Relaxed structures: GaAs/In0.125Al0.875As on In0.0625Ga0.9375As(001)

Each layer is strained to the substrate's lattice, and an alloy is one quasirandom cell.

A superlattice of the two layers (Al20As48Ga24In4), relaxed in r2SCAN:
96
Lattice="8.0299 0 0 0 8.0299 0 0 0 34.1361" pbc="T T T"
Ga 0.016 4.034 0.703
Ga 3.999 4.034 0.745
Ga 0.016 8.008 0.694
Ga 4 8.007 0.704
As 1.998 4.036 2.143
As 6.032 4.018 2.106
As 2.006 8.007 2.125
As 6.026 8.025 2.089
Ga 2.004 2.004 3.511
Ga 6.026 2.004 3.503
Ga 6.026 6.025 3.511
Ga 2.004 6.025 3.55
As 4.017 2.006 4.912
As 8.028 2.005 4.917
As 4.024 6.023 4.928
As 8.021 6.024 4.933
Ga 4.018 0.003 6.325
Ga 8.027 0.003 6.326
Ga 4.018 4.012 6.326
Ga 8.027 4.012 6.326
As 2.005 0.001 7.725
As 6.025 0.002 7.729
As 2.007 4.014 7.73
As 6.023 4.013 7.734
Ga 2.004 2.004 9.133
Ga 6.025 2.004 9.132
Ga 2.005 6.026 9.133
Ga 6.025 6.026 9.133
As 4.017 1.998 10.526
As 8.028 2.006 10.542
As 4.016 6.032 10.531
As 8.029 6.025 10.546
Ga 4.018 0.003 11.949
Ga 4.018 4.012 11.907
Ga 8.027 4.013 11.948
Ga 8.027 0.004 11.956
As 2.029 4.007 13.316
As 6 4.013 13.333
As 2.011 0.011 13.354
As 6.018 0.003 13.37
Ga 2.027 6.008 14.715
Ga 2.027 2.026 14.755
Ga 6.001 2.024 14.765
Ga 6 6.007 14.755
As 0.003 2.104 16.126
As 0.02 5.927 16.087
As 4.009 2.01 16.217
As 3.99 6.022 16.179
Al 0.024 4.034 17.608
Al 3.994 4.033 17.613
In 0.027 8.014 17.61
Al 3.99 8.014 17.612
As 6.026 4.12 18.972
As 2.007 4.017 19.073
As 5.925 7.929 19.061
As 2.107 0.002 19.162
Al 2.021 2.026 20.529
In 6.01 2.03 20.516
Al 2.021 6.006 20.529
Al 6.01 6.004 20.523
As 8.028 6.021 21.936
As 0.094 2.008 22.02
As 3.92 2.015 22.042
As 4.017 6.008 21.957
Al 0.013 4.031 23.388
Al 4.004 4.029 23.391
Al 0.012 8.013 23.388
Al 4.003 8.011 23.392
As 2.019 4.026 24.798
As 6.013 4.014 24.779
As 2.007 8.02 24.817
As 6.022 8.029 24.798
Al 2.024 2.02 26.208
Al 6.006 2.019 26.208
Al 2.022 6.011 26.206
Al 6.004 6.01 26.205
As 0.001 2.101 27.577
As 0.008 5.927 27.555
As 4.001 6.024 27.639
As 4.014 2.005 27.661
Al 0.018 4.028 29.068
Al 3.999 4.028 29.067
In 0.022 8.017 29.081
Al 3.996 8.016 29.073
As 6.024 4.113 30.434
As 2.01 4.014 30.523
As 5.921 7.932 30.535
As 2.112 0.003 30.624
Al 2.026 2.031 31.988
In 6.006 2.034 31.987
Al 2.025 6.001 31.983
Al 6.006 5.996 31.984
As 0.002 6.016 33.378
As 4.014 5.996 33.417
As 0.096 2.01 33.469
As 3.918 2.027 33.509
